Relaxed structures from a DFT study of Zr on In's site in In2O3 (Ia-3)

They can include metastable forms and reference structures, such as a clean host or a free molecule. Learned potentials proposed many of the starting structures, and made any amorphous part.

A periodic cell (In63O96Zr, charge +1), relaxed in HSE06:
160
Lattice="-10.1395 0 10.1395 -10.1395 0 -10.1395 0 -10.1395 -10.1395" pbc="T T T"
O -8.941 -9.024 -16.774
O -11.704 -8.944 -16.326
In -10.139 -7.606 -15.551
In -7.604 -9.799 -15.208
O -13.641 -8.944 -14.089
O -9.03 -8.576 -14.01
O -11.255 -6.634 -14.008
O -6.266 -9.025 -13.643
In -4.729 -10.136 -12.671
In -12.676 -7.601 -12.671
In -7.606 -7.604 -12.676
In -10.482 -5.07 -12.674
O -11.336 -9.023 -11.668
O -8.945 -6.185 -11.705
O -8.576 -8.947 -11.252
O -14.098 -8.575 -11.333
O -3.954 -8.576 -11.333
O -6.187 -6.638 -11.334
O -11.255 -3.505 -11.341
O -11.702 -6.273 -11.24
In -10.132 -7.603 -10.485
In -12.696 -9.805 -10.158
In -2.532 -9.798 -10.14
In -7.606 -5.412 -10.143
In -12.674 -4.723 -10.14
In -15.212 -7.6 -9.799
In -5.068 -7.604 -9.799
In -10.139 -2.534 -9.798
O -16.764 -8.944 -9.026
O -6.641 -8.946 -9.02
O -13.636 -6.27 -9.023
O -3.505 -6.263 -9.022
O -8.575 -3.879 -9.024
O -11.704 -1.196 -9.023
O -11.194 -8.641 -8.879
O -1.114 -8.574 -8.949
O -9.034 -6.645 -8.943
O -14.098 -3.503 -8.945
O -13.986 -9.028 -8.572
O -3.88 -9.024 -8.574
O -16.402 -6.182 -8.575
O -6.267 -6.184 -8.577
O -11.336 -3.956 -8.574
O -8.941 -1.116 -8.575
In -17.742 -7.603 -7.603
In -12.691 -7.59 -7.593
In -7.595 -7.595 -7.609
In -2.534 -7.607 -7.606
In -14.868 -5.065 -7.606
In -9.799 -5.067 -7.608
In -4.728 -5.074 -7.604
In -12.674 -2.532 -7.603
In -7.602 -2.536 -7.606
In -10.48 0 -7.605
O -8.977 -9.068 -6.689
O -11.336 -6.199 -6.638
O -1.197 -6.184 -6.635
O -16.406 -3.956 -6.632
O -6.262 -3.958 -6.635
O -14.019 -1.115 -6.635
O -16.318 -8.576 -6.267
O -6.206 -8.573 -6.261
O -14.097 -6.635 -6.26
O -3.958 -6.636 -6.264
O -9.022 -3.512 -6.262
O -11.253 -1.565 -6.26
O -11.677 -8.968 -6.193
O -18.714 -6.26 -6.185
O -8.576 -6.281 -6.189
O -13.644 -3.876 -6.187
O -3.496 -3.869 -6.186
O -6.624 -1.196 -6.183
In -10.138 -7.578 -5.399
In -15.208 -2.535 -5.411
In -5.072 -2.539 -5.411
In -7.589 -9.8 -5.06
In -12.683 -5.407 -5.063
In -2.535 -5.417 -5.069
In -17.746 -4.727 -5.066
In -7.605 -4.727 -5.069
In -12.672 -0.341 -5.069
In -15.218 -7.601 -4.723
In -5.069 -7.602 -4.725
In -10.138 -2.533 -4.724
O -13.646 -8.936 -3.957
O -16.779 -6.264 -3.954
O -6.639 -6.265 -3.958
O -11.705 -3.874 -3.956
O -1.563 -3.866 -3.97
O -9.018 -8.578 -3.907
O -11.261 -6.632 -3.873
O -16.327 -3.501 -3.876
O -6.185 -3.506 -3.874
O -14.094 -1.564 -3.876
O -3.959 -1.564 -3.876
O -8.573 -1.195 -3.942
O -6.262 -9.022 -3.502
O -14.018 -6.184 -3.502
O -3.875 -6.183 -3.503
O -19.085 -3.954 -3.504
O -8.946 -3.953 -3.501
O -11.334 -1.111 -3.493
In -12.68 -7.601 -2.529
In -7.603 -7.602 -2.537
In -15.557 -5.07 -2.535
In -10.483 -5.07 -2.535
In -5.414 -5.07 -2.535
In -17.746 -2.535 -2.533
In -12.68 -2.539 -2.541
In -7.603 -2.538 -2.533
In -2.537 -2.539 -2.538
In -14.869 -0.003 -2.539
In -9.798 0 -2.529
O -11.334 -9.028 -1.577
O -8.946 -6.186 -1.569
O -14.018 -3.955 -1.568
O -3.874 -3.956 -1.567
O -16.406 -1.115 -1.567
O -6.262 -1.117 -1.567
O -6.184 -6.634 -1.196
O -11.261 -3.507 -1.197
O -19.169 -1.563 -1.199
O -9.018 -1.562 -1.163
O -8.572 -8.944 -1.127
O -11.705 -6.265 -1.115
O -16.779 -3.876 -1.116
O -6.638 -3.874 -1.112
O -13.645 -1.203 -1.112
O -3.501 -1.196 -1.12
In -10.138 -7.606 -0.345
In -15.218 -2.539 -0.347
In -5.069 -2.537 -0.345
In -7.605 -5.412 -0.001
In -12.684 -4.733 -0.007
In -17.744 -0.341 -0.002
In -7.59 -0.339 -0.01
In -10.138 -2.562 0.329
O -8.577 -3.859 1.119
O -11.677 -1.171 1.123
O -9.022 -6.628 1.193
O -14.097 -3.504 1.19
O -16.319 -1.563 1.197
O -6.206 -1.566 1.191
O -11.336 -3.94 1.568
O -8.977 -1.071 1.619
In -9.799 -5.072 2.539
In -12.692 -2.549 2.523
In -7.595 -2.544 2.54
In -15.549 0 2.535
Zr -10.486 0 2.535
In -5.414 0 2.535
O -13.986 -1.112 3.502
O -11.194 -1.498 3.809
O -9.034 -3.495 3.873
O -6.641 -1.193 3.95
In -12.696 -0.334 5.089
In -10.132 -2.537 5.415
O -8.576 -1.192 6.182
O -11.336 -1.116 6.598
In -9.798 0 7.598

A periodic cell (In63O96Zr, charge +1), relaxed in DD-r2SCAN (23.2% exact exchange):
160
Lattice="-10.079 0 10.079 -10.079 0 -10.079 0 -10.079 -10.079" pbc="T T T"
O -8.886 -8.973 -16.673
O -11.635 -8.888 -16.225
In -10.08 -7.56 -15.457
In -7.56 -9.741 -15.117
O -13.56 -8.889 -14.007
O -8.979 -8.524 -13.924
O -11.186 -6.595 -13.923
O -6.232 -8.974 -13.561
In -4.702 -10.076 -12.595
In -12.601 -7.556 -12.596
In -7.562 -7.559 -12.6
In -10.42 -5.039 -12.598
O -11.271 -8.972 -11.601
O -8.891 -6.145 -11.635
O -14.017 -8.524 -11.267
O -3.934 -8.524 -11.268
O -6.149 -6.599 -11.268
O -11.186 -3.484 -11.274
O -8.525 -8.891 -11.181
O -11.634 -6.237 -11.17
In -10.073 -7.556 -10.423
In -12.621 -9.746 -10.098
In -2.518 -9.74 -10.079
In -7.562 -5.38 -10.082
In -12.6 -4.695 -10.079
In -15.122 -7.555 -9.74
In -5.039 -7.559 -9.74
In -10.08 -2.519 -9.739
O -16.665 -8.888 -8.974
O -6.603 -8.89 -8.968
O -13.556 -6.234 -8.972
O -3.485 -6.228 -8.971
O -8.524 -3.853 -8.972
O -11.635 -1.191 -8.972
O -1.106 -8.523 -8.893
O -8.983 -6.606 -8.886
O -14.017 -3.482 -8.889
O -11.131 -8.583 -8.829
O -13.902 -8.976 -8.519
O -3.855 -8.973 -8.523
O -16.307 -6.142 -8.522
O -6.232 -6.143 -8.526
O -11.272 -3.935 -8.522
O -8.886 -1.106 -8.523
In -17.637 -7.558 -7.558
In -2.52 -7.562 -7.56
In -7.548 -7.548 -7.562
In -14.78 -5.035 -7.56
In -9.741 -5.036 -7.562
In -4.701 -5.044 -7.558
In -12.599 -2.517 -7.558
In -7.558 -2.52 -7.56
In -10.418 0 -7.559
In -12.617 -7.543 -7.548
O -8.917 -9.013 -6.643
O -11.271 -6.159 -6.597
O -1.193 -6.143 -6.596
O -16.31 -3.936 -6.592
O -6.227 -3.937 -6.595
O -13.934 -1.106 -6.595
O -11.608 -8.911 -6.152
O -16.219 -8.524 -6.231
O -6.165 -8.522 -6.224
O -14.016 -6.595 -6.224
O -3.938 -6.597 -6.229
O -8.972 -3.49 -6.226
O -11.184 -1.556 -6.225
O -18.603 -6.225 -6.145
O -8.525 -6.243 -6.148
O -13.563 -3.851 -6.147
O -3.476 -3.845 -6.145
O -6.586 -1.19 -6.143
In -10.077 -7.531 -5.363
In -15.118 -2.52 -5.377
In -5.043 -2.524 -5.378
In -7.544 -9.743 -5.028
In -12.608 -5.374 -5.032
In -2.521 -5.384 -5.039
In -17.641 -4.699 -5.036
In -7.56 -4.699 -5.038
In -12.597 -0.338 -5.039
In -15.128 -7.555 -4.695
In -5.039 -7.557 -4.696
In -10.078 -2.518 -4.697
O -13.564 -8.88 -3.936
O -8.967 -8.526 -3.878
O -16.681 -6.228 -3.932
O -6.6 -6.23 -3.936
O -11.636 -3.849 -3.935
O -1.555 -3.842 -3.947
O -16.228 -3.48 -3.85
O -3.939 -1.555 -3.85
O -8.522 -1.19 -3.922
O -11.192 -6.593 -3.847
O -6.146 -3.485 -3.848
O -14.014 -1.555 -3.85
O -6.227 -8.971 -3.48
O -13.934 -6.144 -3.48
O -3.85 -6.144 -3.481
O -18.97 -3.934 -3.482
O -8.891 -3.933 -3.479
O -11.27 -1.102 -3.472
In -12.605 -7.555 -2.513
In -7.559 -7.556 -2.52
In -15.465 -5.039 -2.519
In -10.42 -5.039 -2.519
In -5.382 -5.039 -2.519
In -17.641 -2.52 -2.518
In -12.605 -2.524 -2.526
In -7.559 -2.522 -2.518
In -2.522 -2.523 -2.522
In -14.781 -0.003 -2.523
In -9.741 0 -2.514
O -11.269 -8.977 -1.567
O -8.891 -6.146 -1.559
O -13.934 -3.935 -1.558
O -3.85 -3.935 -1.557
O -16.31 -1.105 -1.557
O -6.227 -1.108 -1.559
O -6.145 -6.595 -1.191
O -11.192 -3.486 -1.192
O -19.058 -1.554 -1.194
O -8.967 -1.552 -1.16
O -8.522 -8.889 -1.116
O -11.635 -6.23 -1.104
O -16.68 -3.85 -1.106
O -6.6 -3.849 -1.102
O -13.564 -1.199 -1.102
O -3.481 -1.19 -1.11
In -10.078 -7.561 -0.342
In -15.128 -2.524 -0.344
In -5.039 -2.522 -0.342
In -7.56 -5.38 -0.001
In -12.608 -4.705 -0.006
In -17.639 -0.338 -0.001
In -7.544 -0.336 -0.01
In -10.077 -2.548 0.325
O -8.525 -3.835 1.109
O -11.609 -1.168 1.113
O -8.972 -6.589 1.188
O -14.016 -3.484 1.186
O -16.219 -1.554 1.192
O -6.165 -1.557 1.186
O -11.271 -3.92 1.559
O -8.918 -1.067 1.605
In -9.741 -5.043 2.523
In -12.617 -2.535 2.509
In -7.548 -2.531 2.524
In -15.456 0 2.52
Zr -10.423 0 2.52
In -5.381 0 2.52
O -13.902 -1.103 3.481
O -8.983 -3.473 3.847
O -11.13 -1.496 3.79
O -6.602 -1.189 3.929
In -12.621 -0.333 5.059
In -10.073 -2.523 5.384
O -8.525 -1.187 6.142
O -11.271 -1.107 6.562
In -9.741 0 7.554

A periodic cell (In63O96Zr, charge +1), relaxed in r2SCAN:
160
Lattice="-10.1569 0 10.1569 -10.1569 0 -10.1569 0 -10.1569 -10.1569" pbc="T T T"
O -8.956 -9.04 -16.804
O -11.726 -8.959 -16.352
In -10.158 -7.619 -15.577
In -7.618 -9.816 -15.233
O -13.663 -8.959 -14.114
O -9.048 -8.59 -14.032
O -11.274 -6.647 -14.031
O -6.279 -9.041 -13.664
In -4.738 -10.153 -12.692
In -12.699 -7.614 -12.692
In -7.621 -7.617 -12.697
In -10.501 -5.078 -12.696
O -11.356 -9.04 -11.69
O -8.961 -6.195 -11.726
O -14.124 -8.589 -11.352
O -3.963 -8.589 -11.353
O -6.198 -6.651 -11.353
O -11.274 -3.51 -11.36
O -8.59 -8.962 -11.268
O -11.724 -6.284 -11.258
In -10.151 -7.615 -10.502
In -12.719 -9.822 -10.175
In -2.538 -9.815 -10.157
In -7.621 -5.422 -10.16
In -12.697 -4.731 -10.157
In -15.238 -7.613 -9.815
In -5.078 -7.617 -9.815
In -10.158 -2.538 -9.814
O -16.795 -8.958 -9.042
O -6.655 -8.961 -9.036
O -1.116 -8.588 -8.963
O -9.051 -6.658 -8.956
O -13.658 -6.282 -9.039
O -3.511 -6.275 -9.038
O -8.589 -3.885 -9.04
O -14.124 -3.508 -8.959
O -11.727 -1.198 -9.04
O -11.215 -8.653 -8.895
O -14.011 -9.044 -8.584
O -3.886 -9.041 -8.587
O -16.431 -6.191 -8.587
O -6.279 -6.192 -8.59
O -11.357 -3.964 -8.587
O -8.956 -1.116 -8.588
In -17.773 -7.617 -7.616
In -12.714 -7.604 -7.605
In -7.607 -7.607 -7.621
In -2.539 -7.62 -7.618
In -14.893 -5.074 -7.618
In -9.816 -5.075 -7.621
In -4.736 -5.083 -7.616
In -12.696 -2.537 -7.616
In -7.616 -2.54 -7.618
In -10.499 0 -7.617
O -8.989 -9.082 -6.7
O -11.357 -6.208 -6.65
O -1.2 -6.193 -6.648
O -16.435 -3.965 -6.644
O -6.274 -3.966 -6.647
O -14.043 -1.116 -6.647
O -16.346 -8.589 -6.278
O -6.214 -8.587 -6.271
O -14.123 -6.648 -6.27
O -3.967 -6.649 -6.275
O -9.039 -3.516 -6.273
O -11.272 -1.569 -6.272
O -11.698 -8.981 -6.199
O -18.746 -6.272 -6.194
O -8.59 -6.291 -6.197
O -13.667 -3.882 -6.196
O -3.501 -3.875 -6.195
O -6.638 -1.198 -6.192
In -10.156 -7.59 -5.407
In -15.235 -2.54 -5.42
In -5.081 -2.544 -5.42
In -7.602 -9.817 -5.068
In -12.706 -5.417 -5.071
In -2.54 -5.426 -5.078
In -17.778 -4.734 -5.075
In -7.618 -4.734 -5.077
In -12.695 -0.342 -5.078
In -15.246 -7.613 -4.73
In -5.078 -7.616 -4.732
In -10.156 -2.537 -4.732
O -13.669 -8.95 -3.964
O -16.811 -6.275 -3.961
O -6.652 -6.277 -3.966
O -11.727 -3.88 -3.964
O -1.568 -3.872 -3.977
O -9.035 -8.591 -3.912
O -11.281 -6.645 -3.878
O -16.355 -3.506 -3.881
O -6.194 -3.51 -3.879
O -14.12 -1.568 -3.881
O -3.967 -1.568 -3.882
O -8.587 -1.198 -3.95
O -6.274 -9.039 -3.506
O -14.043 -6.193 -3.506
O -3.881 -6.193 -3.507
O -19.118 -3.962 -3.508
O -8.961 -3.961 -3.505
O -11.355 -1.112 -3.498
In -12.703 -7.613 -2.532
In -7.617 -7.615 -2.54
In -15.586 -5.078 -2.539
In -10.502 -5.078 -2.539
In -5.424 -5.079 -2.539
In -17.778 -2.539 -2.537
In -12.703 -2.544 -2.546
In -7.617 -2.542 -2.537
In -2.542 -2.542 -2.542
In -14.895 -0.003 -2.542
In -9.816 0 -2.533
O -11.355 -9.045 -1.58
O -8.961 -6.196 -1.572
O -14.043 -3.964 -1.572
O -3.881 -3.964 -1.571
O -16.436 -1.115 -1.571
O -6.274 -1.118 -1.571
O -6.194 -6.647 -1.199
O -11.281 -3.512 -1.2
O -19.205 -1.567 -1.202
O -9.035 -1.566 -1.166
O -8.587 -8.959 -1.127
O -11.727 -6.277 -1.114
O -16.811 -3.882 -1.117
O -6.652 -3.88 -1.112
O -13.668 -1.207 -1.113
O -3.506 -1.198 -1.12
In -10.156 -7.62 -0.346
In -15.246 -2.544 -0.348
In -5.078 -2.541 -0.345
In -7.618 -5.422 -0.001
In -12.706 -4.741 -0.007
In -17.775 -0.342 -0.001
In -7.603 -0.34 -0.009
In -10.156 -2.567 0.329
O -8.59 -3.866 1.12
O -11.698 -1.176 1.122
O -9.04 -6.641 1.196
O -14.123 -3.509 1.193
O -16.347 -1.567 1.2
O -6.214 -1.57 1.194
O -11.357 -3.949 1.572
O -8.989 -1.075 1.622
In -9.816 -5.082 2.543
In -12.714 -2.553 2.527
In -7.607 -2.55 2.543
In -15.577 0 2.54
Zr -10.502 0 2.54
In -5.423 0 2.54
O -14.011 -1.113 3.507
O -11.215 -1.504 3.817
O -9.051 -3.499 3.878
O -6.655 -1.196 3.958
In -12.719 -0.334 5.097
In -10.151 -2.541 5.425
O -8.59 -1.195 6.191
O -11.357 -1.117 6.612
In -9.815 0 7.612
